Relaxed point defects in BaBiO2Cl (Cmcm)

Each is one defect in a periodic cell, named by the atoms that it adds and removes. Nearby atoms may have rearranged, and its site needn't be the most stable one. Unless it was free, the lattice is the bulk crystal's, which may come from another functional.

One interstitial Ba atom (Ba13Bi12Cl12O24, charge +2), loosely relaxed in r2SCAN:
61
Lattice="0 0 -11.4259 8.8774 -6.5344 -5.7129 -8.8774 -6.5344 -5.7129" pbc="T T T"
Bi 0.019 -12.128 -21.422
Cl -0.082 -9.84 -18.525
O 4.304 -6.629 -17.091
O 7.531 -6.635 -17.089
Bi 0.272 -12.121 -15.709
Cl 2.905 -9.889 -15.71
Cl -2.962 -8.974 -15.716
Ba 5.917 -8.276 -15.71
Ba -5.956 -8.057 -15.712
Ba 0.033 -8.058 -15.715
Bi -2.961 -5.553 -15.715
Bi 2.934 -5.593 -15.714
O 4.303 -6.629 -14.335
O 7.527 -6.628 -14.331
O -7.561 -6.544 -14.257
O -4.311 -6.481 -14.269
O -1.609 -6.483 -14.276
O 1.638 -6.545 -14.258
Ba 5.915 -4.978 -13.278
Cl -0.085 -9.841 -12.902
Bi 2.974 -7.559 -12.861
Bi -2.959 -7.49 -12.859
Ba -5.901 -4.962 -12.857
Ba -0.018 -4.959 -12.861
Cl -2.963 -3.221 -12.86
Cl 3.039 -3.305 -12.817
O -7.471 -6.633 -11.444
O 1.552 -6.633 -11.446
O -4.303 -6.526 -11.418
O -1.615 -6.518 -11.423
O 4.269 -6.477 -11.436
O 7.565 -6.48 -11.434
Cl 2.96 -9.827 -10
Cl -2.957 -9.678 -10
Ba 5.917 -8.488 -9.998
Ba -5.846 -8.17 -9.999
Ba -0.073 -8.17 -10.002
Bi 2.69 -5.585 -10.002
Bi -2.959 -5.539 -10.002
Ba 5.92 -5.206 -9.996
Cl 0.066 -3.353 -10.003
O -7.467 -6.634 -8.554
O 1.553 -6.634 -8.556
O -4.302 -6.519 -8.58
O -1.613 -6.522 -8.586
O 4.272 -6.483 -8.564
O 7.572 -6.477 -8.56
Cl 3.044 -3.306 -7.185
Bi 2.974 -7.561 -7.142
Bi -2.957 -7.489 -7.144
Ba -5.899 -4.961 -7.14
Ba -0.017 -4.96 -7.146
Cl -2.962 -3.22 -7.137
Bi -0.018 -1.023 -7.144
Ba 5.919 -4.982 -6.718
O -7.56 -6.538 -5.741
O -4.311 -6.487 -5.728
O -1.609 -6.476 -5.734
O 1.639 -6.547 -5.744
Cl -0.003 -3.293 -4.288
Bi -0.012 -1.025 -1.425

One interstitial Ba atom (Ba13Bi12Cl12O24, charge +1, atomic moments summing to 0.6 μB), loosely relaxed in r2SCAN:
61
Lattice="0 0 -11.4259 8.8774 -6.5344 -5.7129 -8.8774 -6.5344 -5.7129" pbc="T T T"
Bi 0.021 -12.129 -21.424
Cl -0.1 -9.841 -18.53
O 4.308 -6.627 -17.084
O 7.53 -6.634 -17.083
Bi 0.24 -12.078 -15.711
Cl 2.973 -9.824 -15.704
Cl -2.954 -8.914 -15.714
Ba 5.919 -8.272 -15.712
Ba -5.959 -8.052 -15.712
Ba 0.045 -8.052 -15.715
Bi 2.936 -5.591 -15.713
Bi -2.958 -5.532 -15.714
O -7.569 -6.553 -14.259
O 1.649 -6.553 -14.259
O 4.306 -6.627 -14.342
O 7.526 -6.63 -14.339
O -4.313 -6.463 -14.266
O -1.603 -6.466 -14.273
Ba 5.915 -5.006 -13.269
Cl -0.104 -9.837 -12.903
Bi 2.994 -7.581 -12.851
Bi -2.958 -7.476 -12.863
Cl -2.976 -3.281 -12.859
Ba -5.932 -4.978 -12.839
Ba 0.009 -4.972 -12.846
Cl 3.049 -3.29 -12.819
O -7.511 -6.656 -11.453
O 1.587 -6.648 -11.458
O 7.54 -6.515 -11.453
O -4.308 -6.528 -11.413
O -1.612 -6.515 -11.42
O 4.292 -6.5 -11.447
Cl 2.963 -9.846 -10
Cl -2.955 -9.67 -10
Ba 5.919 -8.43 -9.999
Ba -5.877 -8.153 -9.998
Ba -0.043 -8.15 -10.003
Bi -2.962 -5.538 -10.001
Bi 2.727 -5.541 -10
Ba 5.932 -5.135 -9.999
Cl 0.009 -3.304 -10.009
O -4.307 -6.521 -8.581
O -1.611 -6.521 -8.589
O 4.291 -6.497 -8.553
O 1.586 -6.656 -8.543
O -7.508 -6.648 -8.545
O 7.54 -6.519 -8.543
Bi 2.995 -7.581 -7.15
Ba -5.929 -4.976 -7.154
Ba 0.011 -4.973 -7.162
Cl 3.05 -3.295 -7.177
Bi -2.957 -7.477 -7.139
Cl -2.964 -3.281 -7.14
Bi -0.038 -1.051 -7.14
Ba 5.919 -5.009 -6.728
O -7.567 -6.551 -5.738
O 1.652 -6.553 -5.744
O -4.312 -6.47 -5.729
O -1.603 -6.46 -5.736
Cl -0.007 -3.318 -4.288
Bi -0.035 -1.053 -1.433

One interstitial Bi atom (Ba12Bi13Cl12O24, charge +3), loosely relaxed in r2SCAN:
61
Lattice="0 0 -11.4259 8.8774 -6.5344 -5.7129 -8.8774 -6.5344 -5.7129" pbc="T T T"
Bi 0.054 -12.096 -21.422
Cl 0.01 -9.834 -18.58
O -7.558 -6.594 -17.152
O -4.311 -6.588 -17.151
O -1.609 -6.576 -17.157
O 1.64 -6.6 -17.156
O 4.309 -6.522 -17.115
O 7.527 -6.534 -17.114
Bi 0.228 -12.007 -15.708
Cl 2.92 -9.887 -15.713
Cl -2.958 -9.285 -15.721
Ba 5.916 -8.183 -15.712
Ba -5.948 -8.134 -15.709
Ba 0.027 -8.133 -15.716
Bi -2.961 -5.675 -15.713
Bi 2.898 -5.556 -15.715
O -7.562 -6.598 -14.268
O -4.311 -6.583 -14.269
O -1.608 -6.584 -14.276
O 1.638 -6.595 -14.272
O 4.307 -6.525 -14.313
O 7.521 -6.528 -14.308
Ba 5.915 -4.824 -13.235
Cl 0.01 -9.832 -12.855
Bi 3.009 -7.519 -12.885
Ba -5.883 -4.993 -12.874
Ba -0.038 -4.99 -12.878
Cl 2.944 -3.296 -12.859
Bi -2.957 -7.543 -12.832
Cl -2.963 -3.243 -12.811
O 1.65 -6.56 -11.453
O -7.569 -6.557 -11.449
O -4.306 -6.551 -11.42
O -1.611 -6.543 -11.425
O 4.391 -6.41 -11.362
O 7.445 -6.414 -11.361
Cl 2.96 -9.859 -10
Cl -2.959 -9.607 -10.002
Ba -5.908 -8.128 -9.997
Ba -0.013 -8.13 -10.002
Bi -2.959 -5.556 -10.002
Bi 2.734 -5.474 -10.002
Bi 5.92 -5.546 -10.001
Cl 0.041 -3.354 -10.001
O -4.305 -6.542 -8.576
O -1.61 -6.546 -8.583
O 4.399 -6.415 -8.64
O 7.451 -6.411 -8.64
O -7.564 -6.556 -8.546
O 1.653 -6.56 -8.549
Bi -2.958 -7.541 -7.169
Cl -2.964 -3.24 -7.185
Bi -0.056 -0.982 -7.164
Bi 3.012 -7.519 -7.118
Ba -5.88 -4.99 -7.122
Ba -0.036 -4.99 -7.128
Cl 2.95 -3.301 -7.134
Ba 5.922 -4.827 -6.765
Cl -0.008 -3.324 -4.289
Ba -2.964 -2.183 -4.285
Bi -0.046 -0.985 -1.404

One interstitial Bi atom (Ba12Bi13Cl12O24, charge +2, atomic moments summing to 0.8 μB), loosely relaxed in r2SCAN:
61
Lattice="0 0 -11.4259 8.8774 -6.5344 -5.7129 -8.8774 -6.5344 -5.7129" pbc="T T T"
Bi 0.061 -12.136 -21.427
Cl 0.026 -9.833 -18.57
O 1.626 -6.57 -17.116
O 4.285 -6.609 -17.079
O 7.51 -6.565 -17.103
Bi 0.116 -12.099 -15.853
Cl -2.91 -9.1 -15.855
Ba -5.925 -8.117 -15.756
Cl 2.933 -9.862 -15.718
Ba 5.924 -8.227 -15.699
Ba 0.043 -8.103 -15.695
Bi -2.958 -5.599 -15.725
Bi 2.929 -5.581 -15.686
O -7.502 -6.589 -14.313
O -4.289 -6.559 -14.296
O 7.583 -6.622 -14.322
O -1.592 -6.522 -14.281
O 4.349 -6.533 -14.281
O 1.673 -6.596 -14.222
Ba 6.034 -4.937 -13.154
Cl -0.047 -9.819 -12.859
Bi -2.933 -7.53 -12.867
Ba -5.87 -4.991 -12.892
Ba -0.001 -4.977 -12.851
Cl 2.976 -3.283 -12.859
Cl -2.948 -3.241 -12.85
Bi 3.055 -7.478 -12.814
O -7.482 -6.6 -11.508
O 7.567 -6.681 -11.418
O -4.285 -6.558 -11.443
O 1.653 -6.575 -11.399
O -1.601 -6.538 -11.434
O 4.404 -6.301 -11.32
Cl 2.967 -9.859 -10.03
Ba 5.936 -8.519 -10.022
Ba -5.904 -8.125 -9.997
Ba -0.038 -8.149 -9.999
Bi -2.961 -5.538 -10.026
Cl 0.036 -3.36 -10.009
Cl -2.965 -9.622 -9.932
Bi 2.717 -5.53 -9.878
Bi 5.808 -5.254 -9.872
O -7.637 -6.565 -8.616
O 4.279 -6.618 -8.614
O -4.327 -6.504 -8.604
O -1.628 -6.516 -8.597
O 7.356 -6.348 -8.634
O 1.56 -6.641 -8.482
Bi -2.981 -7.495 -7.175
Ba -5.943 -4.974 -7.177
Cl -2.968 -3.257 -7.166
Bi 0.047 -1.083 -7.192
Bi 2.953 -7.6 -7.081
Ba -0.036 -4.984 -7.115
Cl 2.974 -3.302 -7.133
Ba 5.864 -4.886 -6.678
O -7.578 -6.608 -5.78
O -4.324 -6.498 -5.752
O -1.617 -6.528 -5.736
Cl 0.007 -3.335 -4.272
Bi -0.1 -0.963 -1.46

O in place of one Cl atom (Ba12Bi12Cl11O25, charge -1), loosely relaxed in r2SCAN:
60
Lattice="0 0 -11.4259 8.8774 -6.5344 -5.7129 -8.8774 -6.5344 -5.7129" pbc="T T T"
Bi -0.036 -12.104 -21.43
Cl -0.015 -9.791 -18.56
O -4.318 -6.557 -17.134
O 7.509 -6.574 -17.14
O -7.572 -6.549 -17.148
O 4.279 -6.496 -17.101
Bi -0.01 -12.043 -15.718
Cl 2.938 -9.893 -15.718
Cl -2.908 -9.789 -15.717
Ba -6.031 -8.227 -15.721
Ba 5.829 -8.071 -15.719
Ba 0.016 -7.992 -15.718
Bi -2.983 -5.531 -15.718
Bi 2.928 -5.476 -15.717
O -7.573 -6.559 -14.296
O -4.319 -6.55 -14.298
O 7.507 -6.566 -14.289
O -1.625 -6.476 -14.277
O 4.282 -6.498 -14.337
O 1.611 -6.438 -14.259
Cl -0.015 -9.793 -12.877
Bi -2.951 -7.507 -12.883
Bi 2.977 -7.517 -12.874
Ba -5.927 -4.975 -12.885
Cl 3.028 -3.161 -12.922
Ba 5.867 -4.959 -12.849
Cl -2.938 -3.231 -12.816
Ba 0.058 -4.874 -12.668
O 4.305 -6.559 -11.537
O 1.577 -6.632 -11.446
O -7.552 -6.51 -11.44
O -4.299 -6.522 -11.435
O -1.623 -6.536 -11.427
O 7.529 -6.509 -11.425
Cl 2.945 -9.891 -10.006
Cl -2.955 -9.84 -10.006
Ba -0.025 -8.15 -10.007
Ba -5.926 -8.085 -10.006
Ba 5.81 -8.024 -10.002
Bi -2.956 -5.547 -10.007
Bi 2.664 -5.409 -10.009
O 0.977 -3.993 -10.028
O 1.577 -6.624 -8.563
O -7.551 -6.516 -8.579
O -4.299 -6.516 -8.572
O -1.622 -6.543 -8.594
O 7.53 -6.501 -8.577
O 4.311 -6.567 -8.472
Ba 0.054 -4.881 -7.336
Ba 5.865 -4.961 -7.16
Cl -2.933 -3.227 -7.195
Bi -2.951 -7.507 -7.131
Bi 2.976 -7.519 -7.139
Ba -5.926 -4.975 -7.127
Cl 3.016 -3.165 -7.093
Bi -0.027 -0.983 -7.121
O -1.624 -6.466 -5.744
O 1.61 -6.441 -5.748
Cl -0.011 -3.267 -4.292
Bi -0.026 -0.982 -1.463

O in place of one Ba atom (Ba11Bi12Cl12O25, charge +2, atomic moments summing to 1.7 μB), loosely relaxed in r2SCAN:
60
Lattice="0 0 -11.4259 8.8774 -6.5344 -5.7129 -8.8774 -6.5344 -5.7129" pbc="T T T"
Bi -0.051 -11.975 -21.427
Cl -0.017 -9.811 -18.428
O 4.255 -6.564 -17.156
O -4.386 -6.68 -17.099
O 1.585 -6.583 -17.113
Bi 0.057 -12.113 -15.714
Cl 3.24 -10.096 -15.714
Cl -3.022 -9.712 -15.712
Ba -6.122 -8.16 -15.716
Ba -0.021 -8.147 -15.71
Ba 5.943 -8.055 -15.709
Bi -3.06 -5.577 -15.714
Bi 2.942 -5.585 -15.707
O -4.392 -6.671 -14.327
O 1.582 -6.579 -14.294
O 4.251 -6.576 -14.263
O -7.578 -6.476 -14.304
O 7.52 -6.499 -14.283
O -1.714 -6.548 -14.191
Cl -0.018 -9.809 -12.997
Bi -3.095 -7.666 -13.009
Ba 5.945 -4.98 -12.861
Ba -5.99 -4.925 -12.924
Ba 0.059 -4.923 -12.897
Cl 3.009 -3.169 -12.862
Bi 2.91 -7.502 -12.816
Cl -2.923 -3.357 -12.795
O -4.106 -6.469 -11.485
O 1.71 -6.34 -11.474
O -7.485 -6.569 -11.44
O 4.352 -6.602 -11.411
O 7.573 -6.543 -11.417
O -1.355 -6.645 -11.109
Cl 3.249 -9.999 -10.004
Cl -3.149 -9.902 -9.996
Ba 5.999 -8.166 -9.997
Ba -5.899 -8.124 -10.002
O -0.69 -7.091 -10.001
Bi 3.05 -5.591 -9.991
Bi -3.134 -5.346 -10.002
Cl -0.073 -3.399 -9.995
O -1.34 -6.642 -8.891
O -7.482 -6.573 -8.57
O 4.356 -6.61 -8.581
O 7.575 -6.536 -8.575
O -4.1 -6.468 -8.515
O 1.715 -6.34 -8.506
Bi 2.917 -7.506 -7.167
Cl -2.921 -3.357 -7.199
Bi 0.001 -0.955 -7.165
Ba 5.949 -4.981 -7.131
Ba -5.985 -4.926 -7.081
Ba 0.064 -4.921 -7.094
Cl 3.016 -3.164 -7.14
Bi -3.087 -7.667 -6.994
O -1.709 -6.544 -5.814
O -7.574 -6.468 -5.706
O 7.522 -6.511 -5.707
Cl 0.042 -3.354 -4.285
Bi 0.005 -0.951 -1.41

O in place of one Ba atom (Ba11Bi12Cl12O25, charge -2), loosely relaxed in r2SCAN:
60
Lattice="0 0 -11.4259 8.8774 -6.5344 -5.7129 -8.8774 -6.5344 -5.7129" pbc="T T T"
Bi -0.004 -12.014 -21.392
Cl -0.038 -9.972 -18.421
O -1.589 -6.61 -17.165
O -4.266 -6.627 -17.137
O 1.62 -6.637 -17.088
O -7.539 -6.515 -17.1
O 4.295 -6.547 -17.13
O 7.547 -6.523 -17.101
Bi -0.049 -12.135 -15.681
Cl -2.924 -9.883 -15.69
Cl 2.951 -9.87 -15.699
Ba -0.004 -8.193 -15.715
Ba -5.933 -8.087 -15.682
Ba 5.916 -8.097 -15.688
Bi -2.935 -5.642 -15.718
Bi 2.933 -5.596 -15.681
O -1.632 -6.689 -14.321
O 1.607 -6.587 -14.255
O 4.26 -6.605 -14.254
O -7.57 -6.527 -14.261
O 7.504 -6.48 -14.261
O -4.296 -6.565 -14.23
Cl 0.03 -9.982 -13
Ba -0.1 -5 -12.902
Bi 2.875 -7.656 -12.842
Bi -2.976 -7.542 -12.773
Ba -5.954 -5.001 -12.815
Ba 5.836 -5.004 -12.82
Cl -2.972 -3.176 -12.832
Cl 2.955 -3.173 -12.816
O 1.209 -7.104 -11.542
O -1.822 -6.285 -11.531
O -7.6 -6.599 -11.403
O -4.433 -6.613 -11.374
O 4.093 -6.598 -11.385
O 7.457 -6.591 -11.405
O 1.417 -5.714 -11.073
Cl 3.183 -10.086 -9.979
Cl -3.184 -10.022 -9.954
Ba -5.976 -8.179 -9.97
Ba 5.889 -8.186 -9.99
Bi -3.09 -5.516 -9.989
Cl -0.056 -3.112 -9.929
Bi 3.147 -5.406 -9.818
O -4.391 -6.611 -8.558
O -1.745 -6.385 -8.558
O -7.556 -6.584 -8.541
O 4.46 -6.602 -8.528
O 7.523 -6.629 -8.541
O 1.843 -6.322 -8.416
Bi -2.924 -7.556 -7.22
Ba -0.006 -5.047 -7.215
Bi 2.988 -7.547 -7.14
Ba -5.918 -5.02 -7.129
Ba 5.967 -4.974 -7.101
Cl -2.967 -3.217 -7.136
Cl 2.954 -3.193 -7.128
Bi -0.059 -1.002 -7.146
Cl -0.038 -3.353 -4.333
Bi 0.004 -1.009 -1.372

O in place of one Ba atom (Ba11Bi12Cl12O25, charge -4), loosely relaxed in r2SCAN:
60
Lattice="0 0 -11.4259 8.8774 -6.5344 -5.7129 -8.8774 -6.5344 -5.7129" pbc="T T T"
Bi 0.091 -11.833 -21.533
Cl -0.015 -9.841 -18.453
O -7.605 -6.72 -17.078
O -4.308 -6.528 -17.093
Cl -3.082 -9.806 -15.796
Ba -0.049 -8.073 -15.793
Bi 0.026 -11.992 -15.673
Cl 2.935 -9.776 -15.659
Ba 5.924 -8.018 -15.696
Bi -2.959 -5.525 -15.683
Bi 2.879 -5.547 -15.705
Ba -5.954 -8.039 -15.634
O -1.614 -6.557 -14.286
O 1.545 -6.574 -14.29
O 4.202 -6.529 -14.26
O -4.284 -6.492 -14.215
O -7.524 -6.432 -14.209
O 7.354 -6.716 -14.114
Cl -0.437 -9.664 -13.261
Ba 5.945 -4.978 -12.901
Bi -2.932 -7.481 -12.775
Bi 2.882 -7.495 -12.777
Ba -0.029 -4.965 -12.816
Ba -5.935 -4.932 -12.79
Cl -2.844 -3.151 -12.76
Cl 2.92 -3.179 -12.83
O -1.755 -6.282 -11.474
O 1.719 -6.273 -11.488
O -4.389 -6.554 -11.355
O -7.522 -6.486 -11.355
O 4.357 -6.537 -11.42
O 7.583 -6.43 -11.398
O 1.288 -10.454 -10.991
Cl -3.279 -9.944 -9.99
Ba 6.034 -8.027 -10.015
Bi -3.073 -5.472 -9.961
Bi 3.047 -5.453 -10.011
Cl -0.003 -3.266 -9.977
Ba -5.995 -8.067 -9.939
Cl 3.679 -9.842 -9.614
O 4.37 -6.521 -8.589
O 7.524 -6.456 -8.595
O -7.577 -6.484 -8.492
O -4.4 -6.534 -8.537
O -1.747 -6.37 -8.536
O 1.726 -6.291 -8.534
Bi -2.985 -7.476 -7.179
Bi 2.921 -7.465 -7.223
Ba -0.038 -4.962 -7.216
Bi -0.012 -0.933 -7.153
Ba 5.89 -4.926 -7.146
Cl -2.992 -3.226 -7.114
Cl 2.937 -3.18 -7.107
Ba -6.051 -4.865 -6.96
O 7.452 -6.505 -5.818
O -1.632 -6.508 -5.741
O 1.563 -6.519 -5.738
O 4.227 -6.502 -5.72
Cl -0.002 -3.356 -4.296
Bi -0.082 -0.989 -1.408

O in place of one Ba atom (Ba11Bi12Cl12O25, charge +1, atomic moments summing to 0.9 μB), loosely relaxed in r2SCAN:
60
Lattice="0 0 -11.4259 8.8774 -6.5344 -5.7129 -8.8774 -6.5344 -5.7129" pbc="T T T"
Bi -0.064 -11.973 -21.427
Cl -0.036 -9.871 -18.391
O 4.256 -6.572 -17.162
O -4.4 -6.673 -17.096
O 1.581 -6.584 -17.121
Bi 0.051 -12.087 -15.712
Cl 3.27 -10.128 -15.713
Cl -3.012 -9.652 -15.708
Ba -6.129 -8.157 -15.715
Ba -0.004 -8.126 -15.709
Ba 5.921 -8.046 -15.707
Bi -3.05 -5.584 -15.715
Bi 2.946 -5.587 -15.708
O -4.404 -6.663 -14.329
O 1.58 -6.579 -14.29
O 4.255 -6.578 -14.26
O -7.582 -6.463 -14.305
O 7.52 -6.505 -14.283
O -1.714 -6.556 -14.186
Cl -0.035 -9.873 -13.032
Bi -3.113 -7.679 -13.031
Ba 5.915 -5.009 -12.854
Ba -5.983 -4.93 -12.907
Ba 0.084 -4.939 -12.892
Cl 3.038 -3.099 -12.873
Bi 2.911 -7.517 -12.779
Cl -2.896 -3.407 -12.78
O -4.099 -6.482 -11.488
O 1.715 -6.313 -11.477
O -7.483 -6.556 -11.441
O 4.359 -6.591 -11.408
O 7.577 -6.545 -11.417
O -1.361 -6.639 -11.103
Cl 3.335 -10.074 -10.002
Cl -3.167 -9.902 -9.995
Ba -5.908 -8.118 -10.002
Ba 5.971 -8.125 -9.996
O -0.722 -7.105 -10.005
Bi 3.051 -5.491 -9.994
Bi -3.128 -5.348 -10.001
Cl -0.089 -3.389 -9.996
O -1.359 -6.641 -8.904
O -7.483 -6.566 -8.568
O 4.36 -6.597 -8.588
O 7.577 -6.537 -8.571
O -4.096 -6.481 -8.509
O 1.718 -6.306 -8.504
Bi 2.912 -7.516 -7.209
Cl -2.895 -3.404 -7.213
Bi 0.004 -0.96 -7.162
Ba 5.916 -5.01 -7.137
Ba -5.98 -4.932 -7.096
Ba 0.084 -4.938 -7.099
Cl 3.037 -3.095 -7.13
Bi -3.106 -7.681 -6.972
O -1.709 -6.555 -5.818
O -7.581 -6.456 -5.704
O 7.52 -6.517 -5.704
Cl 0.039 -3.335 -4.286
Bi 0.004 -0.961 -1.41

O in place of one Ba atom (Ba11Bi12Cl12O25, charge -1, atomic moments summing to 0.9 μB), loosely relaxed in r2SCAN:
60
Lattice="0 0 -11.4259 8.8774 -6.5344 -5.7129 -8.8774 -6.5344 -5.7129" pbc="T T T"
Bi 0.021 -11.996 -21.411
Cl -0.02 -9.891 -18.427
O -4.258 -6.611 -17.152
O -1.589 -6.62 -17.128
O -7.527 -6.518 -17.121
O 1.634 -6.641 -17.012
Bi -0.046 -12.117 -15.701
Cl -2.986 -9.911 -15.699
Cl 2.957 -9.821 -15.695
Ba -0.023 -8.188 -15.666
Ba -5.918 -8.075 -15.698
Ba 5.987 -8.105 -15.744
Bi -2.937 -5.607 -15.725
Bi 2.964 -5.599 -15.66
O 4.325 -6.67 -14.296
O -4.277 -6.554 -14.253
O -1.605 -6.595 -14.298
O -7.554 -6.528 -14.279
O 7.526 -6.475 -14.28
O 1.656 -6.572 -14.12
Cl 0.04 -9.976 -12.995
Bi 3.013 -7.734 -12.94
Ba 5.877 -4.984 -12.854
Ba -0.118 -4.931 -12.879
Cl -2.987 -3.181 -12.868
Bi -2.952 -7.508 -12.775
Ba -5.945 -4.989 -12.844
Cl 2.904 -3.289 -12.802
O 1.068 -7.282 -11.59
O -1.793 -6.272 -11.506
O -7.599 -6.568 -11.421
O -4.413 -6.593 -11.394
O 3.993 -6.587 -11.424
O 7.459 -6.571 -11.419
O 1.132 -6.173 -10.855
Cl -3.182 -10.003 -9.952
Cl 3.138 -9.984 -10.003
Ba -5.962 -8.16 -9.991
Ba 5.895 -8.159 -9.992
Bi -3.085 -5.507 -9.977
Cl 0 -3.218 -9.972
Bi 3.108 -5.433 -9.8
O -7.556 -6.568 -8.571
O -4.379 -6.629 -8.571
O 7.524 -6.598 -8.558
O 4.432 -6.539 -8.557
O -1.741 -6.356 -8.527
O 1.808 -6.306 -8.367
Bi -2.908 -7.559 -7.215
Cl -2.985 -3.167 -7.154
Cl 2.97 -3.236 -7.152
Bi -0.045 -0.981 -7.16
Bi 2.983 -7.527 -7.097
Ba -5.909 -5.034 -7.133
Ba -0.034 -5.026 -7.143
Ba 5.987 -4.935 -7.098
O 4.309 -6.51 -5.711
O 7.564 -6.505 -5.696
Cl -0.032 -3.339 -4.296
Bi 0.011 -0.987 -1.397

O in place of one Ba atom (Ba11Bi12Cl12O25, charge -3, atomic moments summing to 0.9 μB), loosely relaxed in r2SCAN:
60
Lattice="0 0 -11.4259 8.8774 -6.5344 -5.7129 -8.8774 -6.5344 -5.7129" pbc="T T T"
Bi -0.011 -12.101 -21.448
Cl -0.057 -9.867 -18.428
O -7.629 -6.719 -17.127
O -4.313 -6.494 -17.102
Bi 0.041 -11.996 -15.703
Cl -3.003 -9.809 -15.727
Cl 2.909 -9.813 -15.699
Ba -5.91 -8.085 -15.681
Ba -0.034 -8.104 -15.734
Ba 5.85 -8.064 -15.72
Bi -2.922 -5.54 -15.687
Bi 2.878 -5.534 -15.722
O -7.589 -6.578 -14.266
O -1.608 -6.585 -14.257
O 1.567 -6.551 -14.284
O 4.232 -6.501 -14.28
O 7.449 -6.614 -14.226
O -4.292 -6.494 -14.239
Cl -0.148 -9.847 -13.092
Ba -6.013 -4.9 -12.955
Ba 5.925 -4.914 -12.894
Bi 2.92 -7.452 -12.786
Ba -0.034 -4.967 -12.799
Cl 2.931 -3.166 -12.846
Cl -2.924 -3.129 -12.821
Bi -2.973 -7.44 -12.745
O 1.723 -6.284 -11.475
O -1.802 -6.226 -11.46
O -7.541 -6.513 -11.426
O -4.439 -6.47 -11.391
O 4.37 -6.479 -11.433
O 7.562 -6.423 -11.44
O 1.462 -10.609 -10.286
Cl -3.253 -9.931 -10.006
Ba -5.969 -8.044 -9.961
Ba 6.035 -7.981 -10.019
Bi -3.132 -5.396 -9.969
Bi 3.036 -5.427 -10.007
Cl -0.022 -3.225 -9.989
Cl 3.746 -9.843 -9.884
O 4.364 -6.494 -8.597
O 7.537 -6.432 -8.594
O -7.571 -6.5 -8.525
O -4.455 -6.44 -8.528
O -1.803 -6.289 -8.537
O 1.72 -6.268 -8.53
Bi 2.914 -7.453 -7.232
Bi -3.014 -7.431 -7.204
Ba -0.048 -4.971 -7.207
Ba 5.906 -4.92 -7.136
Cl -2.947 -3.134 -7.148
Cl 2.927 -3.15 -7.121
Bi -0.044 -0.986 -7.115
Ba -6.095 -4.868 -6.906
O 7.432 -6.608 -5.81
O -1.627 -6.554 -5.733
O 1.562 -6.546 -5.728
O 4.226 -6.497 -5.74
Cl 0.003 -3.318 -4.295
Bi -0.085 -1.027 -1.472

O in place of one Bi atom (Ba12Bi11Cl12O25, charge +1), loosely relaxed in r2SCAN:
60
Lattice="0 0 -11.4259 8.8774 -6.5344 -5.7129 -8.8774 -6.5344 -5.7129" pbc="T T T"
Cl -0.025 -9.706 -18.531
O 7.509 -6.565 -17.063
O -4.28 -6.521 -17.115
Ba 5.847 -8.225 -15.791
Bi 0.014 -12.058 -15.712
Cl -2.956 -9.874 -15.712
Cl 2.937 -9.873 -15.746
Ba -5.982 -8.056 -15.714
Ba 0.007 -8.075 -15.719
Bi -2.967 -5.512 -15.713
Bi 3.002 -5.539 -15.715
O 8.533 -6.461 -15.389
O 7.548 -6.612 -14.437
O -4.331 -6.474 -14.279
O -1.648 -6.524 -14.295
O 1.667 -6.519 -14.289
O 4.358 -6.541 -14.303
O -7.726 -6.516 -14.217
Cl 0.012 -9.724 -12.928
Bi -3 -7.493 -12.865
Bi 3.002 -7.503 -12.858
Ba 0.004 -4.971 -12.862
Ba -5.986 -4.924 -12.91
Ba 5.931 -4.896 -12.891
Cl -2.979 -3.243 -12.902
Cl 2.977 -3.276 -12.838
O 7.576 -6.511 -11.51
O -7.494 -6.588 -11.392
O -1.625 -6.558 -11.441
O 1.636 -6.55 -11.435
O -4.314 -6.497 -11.426
O 4.321 -6.474 -11.439
Cl -3.013 -9.778 -9.985
Cl 3.066 -9.732 -9.992
Ba 0.01 -8.199 -10.026
Ba 5.925 -8.061 -9.982
Bi -2.941 -5.56 -10.004
Bi 2.948 -5.532 -10.012
Cl -0.013 -3.344 -10.037
Ba -5.872 -8.105 -9.925
O -1.604 -6.568 -8.597
O -7.544 -6.479 -8.605
O 1.619 -6.549 -8.597
O 4.305 -6.469 -8.56
O -4.284 -6.483 -8.539
O 7.552 -6.437 -8.541
Bi 2.966 -7.49 -7.164
Ba 0.001 -4.969 -7.172
Bi -2.95 -7.487 -7.131
Ba -5.929 -4.91 -7.087
Ba 5.944 -4.904 -7.075
Cl -2.92 -3.157 -7.142
Cl 2.863 -3.131 -7.11
Bi 0.095 -1.086 -7.007
O -7.344 -6.625 -5.853
O -1.612 -6.491 -5.725
O 1.651 -6.502 -5.728
O 4.323 -6.54 -5.72
Cl 0.012 -3.264 -4.287
Bi 0.051 -0.838 -1.329
